Relaxed crystal structures

FeTaO4 (P2/c), relaxed in r2SCAN:
{"group": "P2/c", "cell": {"a": 4.65, "b": 5.627, "c": 5.001, "beta": 89.8}, "sites": [["Fe", "2f", 0.5, 0.6664, 0.25], ["Ta", "2e", 0, 0.1793, 0.25], ["O", "4g", 0.225, 0.8867, 0.4219], ["O", "4g", 0.2686, 0.3839, 0.4164]]}

Zn2CoTa2O8 (C2/c), relaxed in r2SCAN:
{"group": "C2/c", "cell": {"a": 18.976, "b": 5.875, "c": 5.208, "beta": 90.13}, "sites": [["Zn", "8f", 0.2196, 0.1541, 0.264], ["Co", "4e", 0, 0.141, 0.25], ["Ta", "8f", 0.1141, 0.34, 0.7614], ["O", "8f", 0.0578, 0.1239, 0.9124], ["O", "8f", 0.0686, 0.3852, 0.4242], ["O", "8f", 0.179, 0.3985, 0.0606], ["O", "8f", 0.1927, 0.1456, 0.6338]]}

Zn2CoTa2O8 (C2/c), relaxed in HSE06:
{"group": "C2/c", "cell": {"a": 19.094, "b": 5.881, "c": 5.227, "beta": 89.96}, "sites": [["Zn", "8f", 0.2185, 0.1545, 0.2677], ["Co", "4e", 0, 0.1413, 0.25], ["Ta", "8f", 0.1144, 0.3418, 0.7643], ["O", "8f", 0.0582, 0.1261, 0.9108], ["O", "8f", 0.0696, 0.3855, 0.4283], ["O", "8f", 0.1779, 0.3977, 0.0638], ["O", "8f", 0.1931, 0.1478, 0.6385]]}

Ba3FeTa2O9 (P-3m1), relaxed in r2SCAN:
{"group": "P-3m1", "cell": {"a": 5.789, "c": 7.137}, "sites": [["Ba", "1a", 0, 0, 0], ["Ba", "2d", "1/3", "2/3", 0.3386], ["Fe", "1b", 0, 0, 0.5], ["Ta", "2d", "1/3", "2/3", 0.8256], ["O", "3e", 0.5, 0, 0], ["O", "6i", 0.1724, 0.8276, 0.6773]]}

Mn2FeTaO6 (R3), relaxed in r2SCAN:
{"group": "R3", "cell": {"a": 5.228, "c": 14.006}, "sites": [["Mn", "3a", 0, 0, 0], ["Mn", "3a", 0, 0, 0.4974], ["Fe", "3a", 0, 0, 0.7198], ["Ta", "3a", 0, 0, 0.2139], ["O", "9b", 0.0447, 0.3424, 0.2789], ["O", "9b", 0.048, 0.6944, 0.7811]]}

Mn2FeTaO6 (R3), relaxed in r2SCAN:
{"group": "R3", "cell": {"a": 5.199, "c": 14.249}, "sites": [["Mn", "3a", 0, 0, 0.36], ["Mn", "3a", 0, 0, 0.6425], ["Fe", "3a", 0, 0, 0.1436], ["Ta", "3a", 0, 0, 0.8518], ["O", "9b", 0.3209, 0.0234, 0.2471], ["O", "9b", 0.6945, 0.987, 0.7545]]}
